Relaxed crystal structures

Pb2CdBr6 (P-3), relaxed in optB86b-vdW:
{"group": "P-3", "cell": {"a": 7.445, "c": 5.991}, "sites": [["Pb", "2d", "1/3", "2/3", 0.08], ["Cd", "1a", 0, 0, 0], ["Br", "6g", 0.0646, 0.3433, 0.7443]]}

PbBrF (P4/nmm), relaxed in optB86b-vdW:
{"group": "P4/nmm", "origin": 2, "cell": {"a": 4.187, "c": 7.597}, "sites": [["Pb", "2c", 0.25, 0.25, 0.1938], ["F", "2a", 0.75, 0.25, 0], ["Br", "2c", 0.25, 0.25, 0.6476]]}

Pb2CdF6 (I4/mmm), relaxed in optB86b-vdW:
{"group": "I4/mmm", "cell": {"a": 4.041, "c": 17.575}, "sites": [["Cd", "2a", 0, 0, 0], ["Pb", "4e", 0, 0, 0.3382], ["F", "8g", 0, 0.5, 0.0747], ["F", "4d", 0, 0.5, 0.25]]}

Pb2CdF6 (P-62m), relaxed in optB86b-vdW:
{"group": "P-62m", "cell": {"a": 6.444, "c": 3.554}, "sites": [["Pb", "2c", "1/3", "2/3", 0], ["Cd", "1b", 0, 0, 0.5], ["F", "3f", 0.2405, 0, 0], ["F", "3g", 0.5974, 0, 0.5]]}

Pb2BrF3 (P-3m1), relaxed in optB86b-vdW:
{"group": "P-3m1", "cell": {"a": 4.296, "c": 7.194}, "sites": [["Pb", "2d", "1/3", "2/3", 0.3052], ["Br", "1a", 0, 0, 0], ["F", "2d", "1/3", "2/3", 0.651], ["F", "1b", 0, 0, 0.5]]}

Pb2BrF3 (Pmn21), relaxed in optB86b-vdW:
{"group": "Pmn2_1", "cell": {"a": 4.203, "b": 6.709, "c": 8.379}, "sites": [["Pb", "2a", 0, 0.0182, 0.11], ["Pb", "2a", 0, 0.4605, 0.4357], ["Br", "2a", 0, 0.2348, 0.7923], ["F", "2a", 0, 0.6362, 0.0458], ["F", "2a", 0, 0.0969, 0.4231], ["F", "2a", 0, 0.7265, 0.6348]]}
